Relaxed point defects in Zr2Ca2Ag3AuO8 (P2)

Each is one defect in a periodic cell, named by the atoms that it adds and removes. Nearby atoms may have rearranged, and its site needn't be the most stable one. Unless it was free, the lattice is the bulk crystal's, which may come from another functional.

One interstitial Zr atom (Ag12Au4Ca8O32Zr9, charge +3, atomic moments summing to 0.7 μB), relaxed in r2SCAN:
65
Lattice="4.7939 -6.8539 5.5525 4.7939 6.8539 5.5525 -3.476 0 11.0523" pbc="T T T"
O 0.656 0.825 1.875
Ag 2.273 0.279 3.399
O -0.382 -0.654 4.791
Zr 4.45 -6.069 5.345
Ca 4.613 -2.595 5.51
Ag 1.569 2.388 5.568
Ca 4.839 4.256 5.621
Ag 1.455 -0.819 5.785
O 3.353 -4.503 5.992
O 3.551 2.352 6.148
O 3.492 -0.754 6.326
O 5.797 -3.207 7.444
O -1.294 0.821 7.548
O 5.19 0.653 7.772
O 5.277 4.507 7.902
Ag 0.609 0.963 8.22
Ca 3.919 -4.29 8.275
Au 0.762 -2.411 8.256
Zr 3.973 6.066 8.297
Zr 3.646 -0.6 8.39
Ca 3.984 2.651 8.419
O 2.747 -2.396 8.74
O 2.688 4.576 8.698
O 2.485 0.884 9.023
Ag 0.467 3.195 10.197
O -2.198 -0.628 10.397
O 4.178 -0.577 10.413
O 4.385 -4.475 10.542
O 3.998 2.407 10.784
Zr 3 -5.907 11.017
Ca 3.137 -2.567 11.081
Ca 3.149 4.458 11.081
Ag -0.28 -0.912 11.152
Ag 6.172 -0.701 11.167
Zr 2.74 0.848 11.187
Ag 6.064 2.405 11.257
O 1.801 -4.381 11.533
O 1.692 -0.856 11.827
O 8.236 -0.751 11.789
O 0.875 1.888 11.938
Zr -1.244 2.12 12.235
O 3.374 0.776 13.156
O 3.547 -2.295 13.34
O 3.584 4.45 13.374
Au 5.535 -2.193 13.643
Ca 2.241 -4.224 13.796
Au -1.042 -2.457 13.816
Ag 5.41 0.808 13.81
Zr 2.187 -0.845 13.922
Ca 2.171 2.61 13.934
Zr 2.385 6.067 13.866
O 0.902 -2.426 14.297
O 1.045 4.599 14.432
O 7.433 0.754 14.482
O 0.884 0.718 14.658
O 2.594 -0.806 15.981
O 2.557 -4.601 16.124
O 2.625 2.383 16.175
Ag 4.608 2.456 16.635
Ag 4.618 -0.963 16.651
Zr 1.39 0.862 16.683
O 6.618 -0.683 17.36
Ag 3.715 0.665 19.311
Au 3.991 -2.495 19.368
O 5.686 0.75 19.93

One interstitial Au atom (Ag12Au5Ca8O32Zr8, charge +1), loosely relaxed in r2SCAN:
65
Lattice="4.7939 -6.8539 5.5525 4.7939 6.8539 5.5525 -3.476 0 11.0523" pbc="T T T"
O 0.442 0.683 2.084
Au 2.373 -2.566 2.782
Ag 2.309 0.136 3.205
O -0.435 -0.738 4.816
Ag 1.555 2.379 5.466
Ag 1.46 -0.846 5.705
O 3.563 -4.446 6.04
O 3.534 2.392 6.01
O 3.484 -0.724 6.24
O -1.316 0.759 7.589
O 5.203 0.75 7.651
O 5.212 -2.292 7.911
O 5.21 4.432 7.877
Ca 3.861 -4.256 8.312
Au 0.616 -2.409 8.318
Zr 3.838 -0.796 8.309
Ag 0.644 0.76 8.286
Ca 3.868 2.584 8.304
Zr 3.883 5.995 8.306
Au 7.157 -2.132 8.432
Ag 7.156 0.808 8.367
O 2.578 -2.375 8.775
O 2.587 4.475 8.781
O 2.591 0.752 9.02
O -2.148 -0.701 10.358
O 4.349 -0.714 10.378
O 4.35 -4.477 10.56
O 4.373 2.385 10.579
Ag -0.078 2.514 10.598
Ag 6.369 2.427 11.043
Zr 3.056 -5.972 11.054
Ca 3.09 -2.577 11.077
Ag -0.177 -0.759 11.05
Ag 6.32 -0.747 11.078
Zr 3.099 0.887 11.109
Ca 3.102 4.268 11.089
O 1.778 -4.452 11.496
O 1.792 2.415 11.482
O 1.775 -0.727 11.777
O 8.296 -0.723 11.774
Au -1.356 2.385 12.932
O 3.442 0.766 13.189
O 3.475 -2.406 13.39
O 3.446 4.425 13.406
Ca 2.1 -4.264 13.77
Zr 2.185 -0.842 13.845
Ca 2.003 2.59 13.793
Zr 2.233 6.036 13.836
Au 5.423 -2.415 13.877
Ag 5.417 0.758 13.879
O 0.849 -2.397 14.301
O 0.841 4.58 14.343
O 7.409 0.719 14.528
O 0.881 0.674 14.565
O 2.64 -0.751 15.922
O 2.622 -4.465 15.998
O 2.598 2.4 16.05
Ag 4.595 2.431 16.503
Zr 1.318 -5.986 16.572
Ca 1.336 -2.564 16.605
Ag 4.617 -0.774 16.595
Zr 1.37 0.888 16.617
Ca 1.365 4.274 16.614
O 6.574 -0.73 17.323
O 5.657 0.729 20.076

One interstitial Au atom (Ag12Au5Ca8O32Zr8, charge +2, atomic moments summing to 1 μB), relaxed in r2SCAN:
65
Lattice="4.7939 -6.8539 5.5525 4.7939 6.8539 5.5525 -3.476 0 11.0523" pbc="T T T"
O 0.448 0.702 2.104
Au 2.415 -2.404 2.804
Ag 2.406 0.706 2.828
O -0.427 -0.741 4.88
Ag 1.577 2.399 5.517
Zr 4.766 -6.02 5.582
Ag 1.554 -0.78 5.568
Ca 4.784 4.267 5.564
O 3.559 -4.452 6.035
O 3.535 2.399 6.061
O 3.541 -0.729 6.235
O -1.265 0.742 7.633
O 5.258 0.731 7.651
O 5.286 -2.385 7.848
O 5.251 4.458 7.887
Ca 3.964 -4.273 8.324
Au 0.699 -2.407 8.322
Zr 3.939 -0.846 8.301
Ag 0.712 0.701 8.295
Ca 3.944 2.58 8.344
Ag 7.199 0.748 8.396
Zr 3.967 6.008 8.367
O 2.657 -2.394 8.786
O 2.62 4.472 8.821
O 2.67 0.707 9.018
O -2.146 -0.776 10.389
O 4.415 -0.761 10.382
O 4.393 -4.458 10.605
O 4.361 2.395 10.631
Zr 3.106 -5.956 11.096
Ca 3.132 -2.586 11.104
Ag -0.185 -1.014 11.099
Ag 6.34 -0.791 11.136
Zr 3.153 0.835 11.093
Ag -0.177 1.773 11.091
Ag 6.357 2.408 11.109
Ca 3.068 4.261 11.11
O 1.806 -4.419 11.567
O 1.778 2.275 11.579
O 1.786 -0.769 11.777
O 8.285 -0.753 11.838
O 3.534 0.697 13.172
O 3.532 4.466 13.396
O 3.519 -2.38 13.466
Zr 2.17 -0.824 13.846
Ag 5.511 0.758 13.825
Ca 2.194 -4.28 13.866
Ca 2.242 2.573 13.857
Zr 2.257 6.027 13.873
Au 5.45 -2.381 13.986
O 0.9 -2.387 14.327
O 0.913 4.471 14.257
O 0.909 0.745 14.544
O 7.45 0.736 14.577
O 2.679 -0.649 15.92
O 2.663 -4.582 16.149
O 2.645 2.43 16.148
Ca 1.364 -2.588 16.612
Au 4.612 -2.56 16.632
Ag 4.616 -0.022 16.636
Zr 1.347 0.898 16.631
Ag 4.627 2.69 16.614
O 6.553 -0.641 17.35
Au 3.775 -2.396 19.286
O 5.697 0.701 20.107

O in place of one Ag atom (Ag11Au4Ca8O33Zr8, charge +1), loosely relaxed in r2SCAN:
64
Lattice="4.7939 -6.8539 5.5525 4.7939 6.8539 5.5525 -3.476 0 11.0523" pbc="T T T"
O 0.4 0.741 2.084
Au 2.401 -2.386 2.81
O -0.476 -0.766 4.86
Ag 1.598 2.464 5.46
Zr 4.74 -5.966 5.567
Ag 1.504 -0.841 5.56
O 3.492 -4.437 6.008
O 3.565 2.39 5.987
O 3.476 -0.757 6.241
O -1.327 0.667 7.581
O 5.192 0.708 7.638
O 5.211 -2.398 7.917
O 5.236 4.477 7.902
Ca 3.858 -4.242 8.278
Au 0.594 -2.358 8.256
Zr 3.897 -0.839 8.311
Ag 0.637 0.712 8.308
Ca 3.903 2.568 8.29
Zr 3.901 6.006 8.299
Au 7.161 -2.414 8.426
Ag 7.151 0.681 8.365
O 2.591 4.465 8.724
O 2.542 -2.37 8.751
O 2.603 0.731 9.005
O -2.178 -0.74 10.384
O 4.329 -0.729 10.386
O 4.386 -4.392 10.558
O 4.298 2.43 10.583
Ag -0.219 2.316 11.045
Ag 6.298 2.418 11.034
Ca 2.955 4.251 11.022
Zr 3.215 -5.918 11.054
Ca 3.006 -2.542 11.065
Ag 6.306 -0.821 11.089
Ag -0.21 -0.73 11.101
Zr 3.059 0.869 11.096
O 1.81 -4.484 11.53
O 1.748 2.381 11.568
O 8.289 -0.755 11.792
O 1.748 -0.704 11.776
O 3.502 0.73 13.165
O 3.427 4.498 13.304
O 3.475 -2.416 13.351
Ca 2.163 -4.282 13.829
Au 5.431 -2.411 13.798
Ag -1.091 0.79 13.803
Ca 2.17 2.575 13.841
Zr 2.215 -0.842 13.894
Ag 5.47 0.695 13.862
Zr 2.168 6.012 13.95
O 0.882 -2.406 14.296
O 0.868 4.473 14.344
O 0.869 0.753 14.5
O 7.44 0.735 14.583
O 2.556 -0.736 15.889
O 2.599 -4.509 16.108
O 2.692 2.318 16.141
Ca 1.397 -2.574 16.622
Zr 1.359 0.795 16.59
Ag 4.661 2.123 16.592
Ca 1.376 4.239 16.649
O 5.128 -0.133 16.806
O 6.38 -0.555 17.312
O 5.662 0.714 20.088

O in place of one Ag atom (Ag11Au4Ca8O33Zr8, charge -1), loosely relaxed in r2SCAN:
64
Lattice="4.7939 -6.8539 5.5525 4.7939 6.8539 5.5525 -3.476 0 11.0523" pbc="T T T"
O 0.407 0.724 2.119
Ag 2.376 0.776 2.789
O -0.444 -0.698 4.809
Ag 1.521 -0.717 5.5
Ag 1.482 2.353 5.506
Ca 4.74 4.26 5.528
O 3.547 -4.454 6.047
O 3.482 2.353 5.994
O 3.478 -0.747 6.225
O -1.41 0.7 7.557
O 5.189 0.711 7.622
O 5.203 4.442 7.844
O 5.165 -2.422 7.884
Ca 3.855 -4.29 8.329
Zr 3.873 -0.851 8.285
Ag 0.577 0.716 8.252
Ca 3.867 2.549 8.262
Zr 3.896 5.993 8.331
Au 0.605 -2.383 8.36
Au 7.112 -2.428 8.371
Ag 7.118 0.777 8.427
O 2.575 -2.387 8.797
O 2.624 4.429 8.786
O 2.559 0.704 8.969
O -2.22 -0.747 10.294
O 4.354 -0.721 10.348
O 4.384 2.286 10.528
O 4.267 -4.55 10.599
Ag -0.229 -0.861 11.003
Ag 6.37 2.337 11.034
Ag -0.154 2.391 10.988
Zr 2.859 -5.968 11.062
Ca 3.146 -2.57 11.103
Ag 6.323 -0.774 11.072
Zr 3.003 0.837 11.051
Ca 3.306 4.189 11.105
O 1.773 -4.292 11.533
O 1.832 2.425 11.524
O 1.74 -0.745 11.746
O 8.288 -0.723 11.803
O 3.451 0.727 13.129
O 3.495 -2.392 13.408
O 3.449 4.481 13.428
Ca 2.133 -4.266 13.825
Au -1.101 -2.415 13.8
Ag 5.426 0.725 13.754
Ca 2.156 2.597 13.814
Zr 2.027 6.036 13.784
Au 5.458 -2.423 13.857
Zr 2.189 -0.839 13.887
O 0.854 -2.39 14.287
O 0.805 4.455 14.286
O 7.348 0.701 14.531
O 0.873 0.768 14.483
O 2.55 -0.723 15.88
O 2.636 -4.471 16.101
O 2.577 2.413 16.097
Zr 1.367 -5.975 16.635
Ca 1.371 -2.574 16.606
Zr 1.375 0.846 16.575
Ag 4.566 2.637 16.587
O 6.656 -1.055 17.129
O 5.775 0.011 17.588
O 5.617 0.774 20.172

O in place of one Ag atom (Ag11Au4Ca8O33Zr8, charge -3), loosely relaxed in r2SCAN:
64
Lattice="4.7939 -6.8539 5.5525 4.7939 6.8539 5.5525 -3.476 0 11.0523" pbc="T T T"
O 0.505 0.695 2.086
Au 2.382 -2.402 2.794
O -0.547 -0.692 4.89
Zr 4.755 -5.994 5.542
Ca 4.677 -2.577 5.584
Ag 1.417 -0.722 5.602
Ag 1.38 2.315 5.602
Ca 4.679 4.258 5.604
Zr 4.809 0.886 5.666
O 3.485 -4.475 6.104
O 3.398 2.353 6.079
O 3.394 -0.738 6.29
O -1.411 0.723 7.569
O 5.134 0.737 7.68
O 5.239 -2.331 7.866
O 5.22 4.421 7.884
Ag 0.584 0.714 8.212
Zr 3.932 -0.796 8.349
Ca 4.044 -4.265 8.374
Au 0.699 -2.439 8.427
Au 7.193 -2.39 8.352
Ca 3.885 2.572 8.357
Zr 3.96 6.051 8.39
O 2.666 -2.402 8.843
O 2.644 4.469 8.846
O 2.531 0.723 9.043
O 4.336 -0.678 10.425
O -2.207 -0.799 10.477
O 4.194 -4.527 10.613
O 4.305 2.359 10.624
Zr 2.547 -5.972 10.991
Zr 2.97 0.88 11.124
Ca 3.157 -2.578 11.163
Ag -0.243 -1.011 11.173
Ag 6.276 -0.732 11.213
Ag 6.279 2.39 11.203
Ag -0.254 2.59 11.214
Ca 3.135 4.277 11.187
O 1.755 2.431 11.634
O 1.781 -4.19 11.78
O 1.742 -0.75 11.821
O 8.269 -0.723 11.842
O 3.416 0.738 13.172
O 3.521 -2.324 13.511
O 3.539 4.431 13.529
Ag 5.506 0.837 13.637
Ca 2.233 -4.276 13.937
Au 5.482 -2.37 13.944
Zr 2.161 -0.816 13.914
Ag -1.044 0.75 13.854
Ca 2.204 2.593 13.926
Zr 2.168 6.044 13.916
O 0.861 -2.377 14.335
O 7.558 0.785 14.35
O 0.862 4.436 14.375
O 0.887 0.763 14.576
O 5.481 0.757 15.912
O 2.492 -0.763 15.986
O 2.562 -4.423 16.233
O 2.518 2.432 16.207
Ag 4.503 -1.159 16.73
Ag 4.543 2.805 16.715
O 6.559 -0.975 17.497
O 5.737 0.723 20.152

O in place of one Ag atom (Ag11Au4Ca8O33Zr8, charge -2, atomic moments summing to 0.9 μB), loosely relaxed in r2SCAN:
64
Lattice="4.7939 -6.8539 5.5525 4.7939 6.8539 5.5525 -3.476 0 11.0523" pbc="T T T"
O 0.485 0.701 2.105
Ag 2.425 0.755 2.813
O -0.52 -0.695 4.891
Zr 4.751 -5.995 5.549
Ca 4.676 -2.588 5.582
Ag 1.437 -0.733 5.607
Ag 1.387 2.305 5.602
Ca 4.651 4.259 5.58
Zr 4.809 0.883 5.663
O 3.478 -4.485 6.109
O 3.404 2.348 6.064
O 3.414 -0.743 6.283
O -1.401 0.725 7.556
O 5.145 0.726 7.672
O 5.227 -2.362 7.867
O 5.222 4.425 7.861
Ag 0.594 0.71 8.217
Au 7.187 -2.399 8.323
Zr 3.94 -0.801 8.348
Ca 3.995 -4.28 8.375
Au 0.694 -2.417 8.4
Ca 3.899 2.562 8.351
Zr 3.976 6.037 8.396
O 2.655 -2.4 8.842
O 2.65 4.465 8.842
O 2.54 0.721 9.038
O 4.34 -0.683 10.424
O -2.209 -0.808 10.457
O 4.187 -4.534 10.636
O 4.307 2.358 10.626
Zr 2.627 -5.952 11.027
Ag -0.245 -0.959 11.147
Zr 2.971 0.883 11.113
Ca 3.159 -2.559 11.158
Ag 6.279 -0.729 11.207
Ag 6.274 2.384 11.212
Ag -0.25 2.563 11.218
Ca 3.139 4.273 11.176
O 1.76 2.434 11.638
O 1.768 -4.199 11.767
O 1.732 -0.752 11.807
O 8.266 -0.72 11.853
O 3.422 0.726 13.169
O 3.526 -2.325 13.501
O 3.53 4.455 13.508
Ag 5.485 0.753 13.679
Au -1.088 -2.407 13.81
Au 5.488 -2.374 13.933
Zr 2.152 -0.821 13.899
Ca 2.222 2.592 13.925
Zr 2.161 6.043 13.91
Ca 2.26 -4.271 13.952
O 0.862 -2.392 14.319
O 0.861 4.445 14.328
O 7.496 0.743 14.434
O 0.895 0.76 14.578
O 2.519 -0.77 15.977
O 5.357 0.904 16.036
O 2.565 -4.432 16.239
O 2.542 2.442 16.226
Ag 4.521 -1.105 16.709
Ag 4.536 2.764 16.82
O 6.554 -0.914 17.426
O 5.753 0.729 20.147

O in place of one Ca atom (Ag12Au4Ca7O33Zr8, charge -2), loosely relaxed in r2SCAN:
64
Lattice="4.7939 -6.8539 5.5525 4.7939 6.8539 5.5525 -3.476 0 11.0523" pbc="T T T"
O 0.615 0.449 2.059
Au 2.369 -2.425 2.813
O -0.426 -0.757 4.88
O 3.409 -4.381 5.301
Zr 4.825 -5.961 5.644
Ag 1.544 -0.791 5.572
Zr 4.838 0.875 5.611
Ag 1.564 2.404 5.606
Ca 4.827 4.29 5.621
Ca 4.873 -2.62 5.732
O 3.552 2.403 6.018
O 3.52 -0.729 6.254
O 3.83 -4.454 6.745
O -1.336 0.728 7.653
O 5.2 0.807 7.67
O 5.376 -2.121 7.931
O 5.192 4.402 7.926
Au 0.613 -2.332 8.34
Zr 3.9 -0.868 8.347
Ag 0.637 0.777 8.312
Ca 3.827 2.59 8.312
Ag 7.185 0.764 8.355
Zr 3.941 6.085 8.359
O 2.604 4.474 8.767
O 2.521 -2.212 8.851
O 2.593 0.76 9.033
O -2.163 -0.723 10.405
O 4.345 -0.693 10.435
O 4.191 2.424 10.6
Ag 6.185 2.473 10.738
O 4.385 -4.51 10.821
Ca 3.127 -2.642 11.02
Zr 3.075 -5.95 11.064
Ag -0.197 -0.82 11.093
Ag 6.313 -0.739 11.121
Zr 2.996 0.853 11.1
Ag -0.215 2.385 11.091
Ca 2.963 4.292 11.075
O 1.778 -4.441 11.579
O 1.74 2.382 11.645
O 1.762 -0.771 11.804
O 8.272 -0.689 11.818
O 3.487 0.709 13.173
O 3.48 -2.424 13.404
O 3.474 4.441 13.357
Ag -0.976 0.659 13.84
Ca 2.112 -4.282 13.863
Au 5.444 -2.418 13.865
Zr 2.196 -0.879 13.877
Ag 5.428 0.681 13.913
Ca 2.231 2.572 13.887
Zr 2.204 6.022 13.88
O 0.86 -2.358 14.34
O 0.953 4.422 14.387
O 7.34 0.579 14.65
O 0.953 0.731 14.57
O 2.635 -0.754 15.954
O 2.625 -4.473 16.096
O 2.625 2.402 16.156
Ag 4.601 2.434 16.639
Ag 4.586 -0.763 16.681
O 6.539 -0.723 17.38
Au 3.806 -2.304 19.449
O 5.687 0.668 20.099

O in place of one Ca atom (Ag12Au4Ca7O33Zr8, charge -4), loosely relaxed in r2SCAN:
64
Lattice="4.7939 -6.8539 5.5525 4.7939 6.8539 5.5525 -3.476 0 11.0523" pbc="T T T"
O 0.426 0.539 2.179
Au 2.308 -2.437 2.687
Ag 2.376 0.687 2.833
O -0.53 -0.727 4.78
Ag 1.445 2.4 5.463
Ca 4.563 4.227 5.493
Ag 1.427 -0.723 5.553
Zr 4.759 0.813 5.578
O 3.372 -4.821 5.973
O 3.411 2.328 6.057
O 3.373 -0.601 6.309
O -1.134 0.753 7.269
O 5.193 0.785 7.654
O 5.126 4.4 7.845
Ca 4.245 -4.129 7.983
O 5.336 -2.119 8.247
Ag 0.689 0.869 8.217
Zr 3.819 6.001 8.241
Au 0.697 -2.344 8.28
Zr 3.884 -0.807 8.31
Ca 3.869 2.586 8.34
Ag 7.152 0.779 8.377
Au 7.314 -2.211 8.475
O 2.656 -2.42 8.72
O 2.536 4.409 8.829
O 2.581 0.786 9.049
O -1.647 1.139 9.661
O 4.277 -4.415 10.407
O 4.257 -0.632 10.452
O -2.253 -1.032 10.562
O 4.236 2.48 10.637
Zr 2.951 -5.911 10.933
Ca 3.06 -2.549 11.033
Ag 6.266 -0.723 11.075
Zr 2.954 0.945 11.12
Ag 6.237 2.284 11.079
Ca 2.942 4.375 11.144
Ag -0.272 -0.865 11.189
O 1.735 -4.362 11.571
O 1.701 2.467 11.639
Ag -0.372 2.609 11.666
O 8.223 -0.797 11.792
O 1.727 -0.683 11.779
O 3.416 0.776 13.183
O 3.454 -2.375 13.369
O 3.542 4.561 13.397
Ag 5.402 0.764 13.763
Ca 2.121 -4.217 13.875
Au 5.399 -2.412 13.854
Zr 2.131 -0.849 13.912
Ca 2.22 2.683 13.906
Zr 2.449 6.298 14.037
O 0.798 -2.329 14.094
O 1.025 4.599 14.25
O 7.348 0.726 14.436
O 0.867 0.767 14.543
O 2.678 -0.594 15.881
O 2.516 2.412 16.174
Zr 1.562 -5.919 16.628
Ag 4.563 -0.693 16.747
Ag 4.503 2.516 16.707
O 2.386 -4.22 17.287
O 6.535 -0.597 17.387
O 5.627 0.738 20.058

O in place of one Ca atom (Ag12Au4Ca7O33Zr8, charge -1, atomic moments summing to 0.9 μB), loosely relaxed in r2SCAN:
64
Lattice="4.7939 -6.8539 5.5525 4.7939 6.8539 5.5525 -3.476 0 11.0523" pbc="T T T"
O 0.618 0.455 2.057
Au 2.359 -2.407 2.83
O -0.421 -0.747 4.88
O 3.424 -4.375 5.282
Zr 4.832 -5.971 5.644
Ag 1.543 -0.775 5.574
Zr 4.838 0.873 5.606
Ag 1.561 2.373 5.628
Ca 4.823 4.294 5.622
Ca 4.879 -2.607 5.73
O 3.549 2.401 6.014
O 3.515 -0.723 6.257
O 3.802 -4.451 6.728
O -1.334 0.726 7.657
O 5.206 0.802 7.672
O 5.371 -2.134 7.938
O 5.19 4.409 7.935
Zr 3.895 -0.863 8.347
Ag 7.188 0.741 8.342
Ag 0.638 0.772 8.31
Ca 3.82 2.592 8.31
Au 0.608 -2.307 8.354
Zr 3.934 6.094 8.358
O 2.515 -2.211 8.849
O 2.604 4.479 8.766
O 2.592 0.759 9.033
O -2.161 -0.718 10.408
O 4.351 -0.693 10.434
O 4.22 2.419 10.602
Ag 6.215 2.432 10.665
O 4.39 -4.507 10.845
Ca 3.126 -2.642 11.022
Zr 3.072 -5.949 11.067
Ag -0.195 -0.819 11.091
Ag 6.308 -0.728 11.13
Zr 3.003 0.851 11.102
Ag -0.21 2.354 11.081
Ca 2.981 4.294 11.076
O 1.768 -4.439 11.578
O 1.744 2.386 11.627
O 1.761 -0.767 11.804
O 8.265 -0.679 11.819
O 3.484 0.71 13.173
O 3.483 -2.422 13.41
O 3.476 4.439 13.368
Ag -0.971 0.633 13.828
Ca 2.117 -4.28 13.863
Au 5.445 -2.413 13.867
Zr 2.199 -0.879 13.878
Ag 5.42 0.671 13.923
Ca 2.221 2.573 13.884
Zr 2.205 6.021 13.879
O 0.851 -2.355 14.343
O 0.942 4.428 14.385
O 0.945 0.729 14.571
O 7.335 0.582 14.653
O 2.642 -0.748 15.956
O 2.628 -4.473 16.105
O 2.625 2.406 16.16
Ag 4.597 2.411 16.638
Ag 4.591 -0.763 16.681
O 6.542 -0.725 17.382
Au 3.797 -2.278 19.464
O 5.679 0.665 20.099

O in place of one Ca atom (Ag12Au4Ca7O33Zr8, charge -3, atomic moments summing to 0.9 μB), relaxed in r2SCAN:
64
Lattice="4.7939 -6.8539 5.5525 4.7939 6.8539 5.5525 -3.476 0 11.0523" pbc="T T T"
O 0.446 0.572 2.161
Ag 2.381 0.666 2.858
O -0.532 -0.729 4.795
Ag 1.483 2.379 5.506
Ca 4.654 4.255 5.512
Ag 1.435 -0.755 5.558
Zr 4.786 0.812 5.591
O 3.368 -4.806 5.966
O 3.464 2.366 6.043
O 3.376 -0.576 6.317
O -1.292 0.724 7.447
O 5.237 0.759 7.665
O 5.143 4.442 7.838
Ca 4.132 -4.156 8.066
Zr 3.82 6.025 8.236
Au 0.671 -2.392 8.258
O 5.28 -2.165 8.309
Zr 3.867 -0.801 8.315
Ag 0.6 0.823 8.323
Ca 3.903 2.581 8.318
Ag 7.222 0.798 8.408
Au 7.244 -2.282 8.457
O 2.621 -2.414 8.741
O 2.562 4.424 8.771
O 2.564 0.793 9.024
O -1.392 1.517 10.036
O -2.236 -0.925 10.385
O 4.302 -4.449 10.482
O 4.262 -0.618 10.456
O 4.229 2.457 10.613
Zr 2.988 -5.927 10.985
Ca 3.062 -2.551 11.047
Ag -0.256 -0.864 11.066
Ag 6.28 -0.678 11.089
Zr 2.927 0.932 11.101
Ag 6.233 2.311 11.051
Ca 2.938 4.307 11.072
O 1.759 -4.4 11.589
O 1.642 2.45 11.622
Ag -0.479 2.735 11.629
O 8.27 -0.755 11.767
O 1.712 -0.701 11.757
O 3.422 0.756 13.157
O 3.514 4.483 13.338
O 3.474 -2.352 13.361
Au -1.147 -2.428 13.715
Au 5.42 -2.38 13.82
Ag 5.404 0.784 13.785
Ca 2.224 -4.216 13.917
Zr 2.108 -0.862 13.887
Ca 2.228 2.602 13.89
Zr 2.267 6.093 13.882
O 0.815 -2.373 14.069
O 0.957 4.497 14.205
O 0.868 0.762 14.546
O 7.367 0.772 14.468
O 2.658 -0.607 15.858
O 2.551 2.414 16.166
Zr 1.56 -5.872 16.646
Ag 4.534 -0.777 16.689
Ag 4.54 2.481 16.687
O 2.275 -4.073 17.294
O 6.501 -0.684 17.331
O 5.761 0.781 20.087

O in place of one Zr atom (Ag12Au4Ca8O33Zr7, charge -2), loosely relaxed in r2SCAN:
64
Lattice="4.7939 -6.8539 5.5525 4.7939 6.8539 5.5525 -3.476 0 11.0523" pbc="T T T"
O 0.498 0.616 2.529
Au 2.378 -2.422 2.821
Ag 2.457 0.721 2.902
O -0.495 -0.781 4.909
O 4.769 -5.209 5.545
Ag 1.482 -0.756 5.54
Ca 4.793 -2.394 5.551
Ag 1.524 2.448 5.558
O 3.653 -4.329 5.992
O 3.517 2.443 6.023
O 3.461 -0.67 6.225
O 5.152 0.745 7.636
O -1.317 0.77 7.607
O 5.242 -2.329 7.831
O 5.232 4.406 7.877
Au 0.677 -2.451 8.241
Ca 4.127 -4.35 8.307
Zr 3.863 -0.85 8.308
Ag 0.641 0.728 8.27
Ca 3.869 2.606 8.306
Zr 3.932 6.038 8.266
O 2.644 -2.454 8.734
O 2.582 4.408 8.85
O 2.591 0.715 9.003
O -1.982 -0.949 10.2
O 4.316 -0.763 10.357
O 4.342 -4.458 10.605
O 4.376 2.322 10.577
Ag 6.467 2.269 10.783
Ag -0.145 -0.864 11.035
Zr 3.059 -6.022 11.075
Ca 3.057 -2.631 11.079
Ag 6.248 -0.858 11.126
Zr 3.055 0.874 11.079
Ca 3.037 4.243 11.071
Ag -0.382 2.236 11.412
O 1.777 -4.456 11.549
O 1.722 2.314 11.579
O 1.788 -0.76 11.793
O 8.089 -0.952 11.95
O 3.523 0.707 13.151
O 3.531 4.407 13.286
O 3.465 -2.455 13.426
Ca 1.99 -4.35 13.849
Zr 2.24 -0.852 13.843
Ca 2.251 2.604 13.846
Au 5.434 -2.45 13.908
Ag 5.477 0.728 13.872
Zr 2.181 6.035 13.883
O 0.869 -2.332 14.324
O 0.883 4.405 14.269
O 0.963 0.75 14.521
O 7.433 0.776 14.544
O 2.647 -0.676 15.922
O 2.601 2.437 16.129
O 2.43 -4.351 16.178
Ag 4.619 -0.742 16.623
Zr 1.321 0.964 16.605
Ag 4.595 2.452 16.591
Ca 1.317 4.418 16.601
O 6.598 -0.767 17.24
Au 3.736 -2.419 19.321
Ag 3.656 0.728 19.258
O 5.62 0.617 19.619

O in place of one Zr atom (Ag12Au4Ca8O33Zr7, charge -4), loosely relaxed in r2SCAN:
64
Lattice="4.7939 -6.8539 5.5525 4.7939 6.8539 5.5525 -3.476 0 11.0523" pbc="T T T"
O 0.472 0.689 2.074
O -0.486 -0.729 4.827
Ag 1.498 -0.714 5.428
Ag 1.58 2.461 5.528
Ca 4.676 -2.482 5.611
Zr 4.79 0.87 5.612
O 3.457 -0.593 5.855
O 3.51 -4.493 6.022
O 3.555 2.499 6.027
O 5.651 -2.99 7.488
O 5.425 0.979 7.48
O -1.314 0.77 7.565
O 5.246 4.464 7.908
Ca 4.049 -4.224 8.312
Ag 0.61 0.859 8.313
Ca 3.945 2.482 8.309
Zr 3.932 6.013 8.299
Au 0.385 -2.772 8.397
O 3.147 -2.203 8.709
O 2.628 4.468 8.707
O 2.143 -3.247 9.112
O 2.43 1.031 9.145
O -2.116 -0.671 10.331
O 4.38 -4.481 10.622
O 4.338 2.502 10.593
O 4.439 -0.551 10.822
Zr 3.024 -5.913 11.041
Ca 3.21 -2.448 10.983
Ag -0.17 -0.717 11.047
Zr 3.079 0.892 11.007
Ca 2.97 4.29 11.011
Ag 6.314 2.448 11.102
Ag -0.21 2.497 11.09
Ag 6.394 -0.701 11.22
O 1.778 -4.44 11.609
O 1.766 2.48 11.636
O 1.768 -0.716 11.759
O 8.385 -0.732 11.773
O 3.454 0.805 13.229
O 3.405 4.568 13.244
O 3.503 -2.348 13.374
Ca 2.199 -4.194 13.817
Au -1.057 -2.384 13.831
Au 5.453 -2.385 13.836
Zr 2.201 -0.751 13.83
Ag 5.449 0.828 13.833
Ag -1.038 0.879 13.811
Ca 2.167 2.638 13.836
Zr 2.159 6.087 13.823
O 0.897 -2.352 14.274
O 0.973 4.563 14.429
O 7.434 0.705 14.522
O 0.929 0.792 14.454
O 2.623 -0.726 15.886
O 2.618 -4.442 16.019
O 2.636 2.452 16.037
Zr 1.397 -5.911 16.616
Ag 4.546 -0.78 16.643
Ag 4.598 2.431 16.59
Ca 1.445 4.284 16.648
O 6.516 -0.667 17.303
Au 3.919 -2.636 19.26
Ag 3.771 0.83 19.359
O 5.7 0.787 20.092
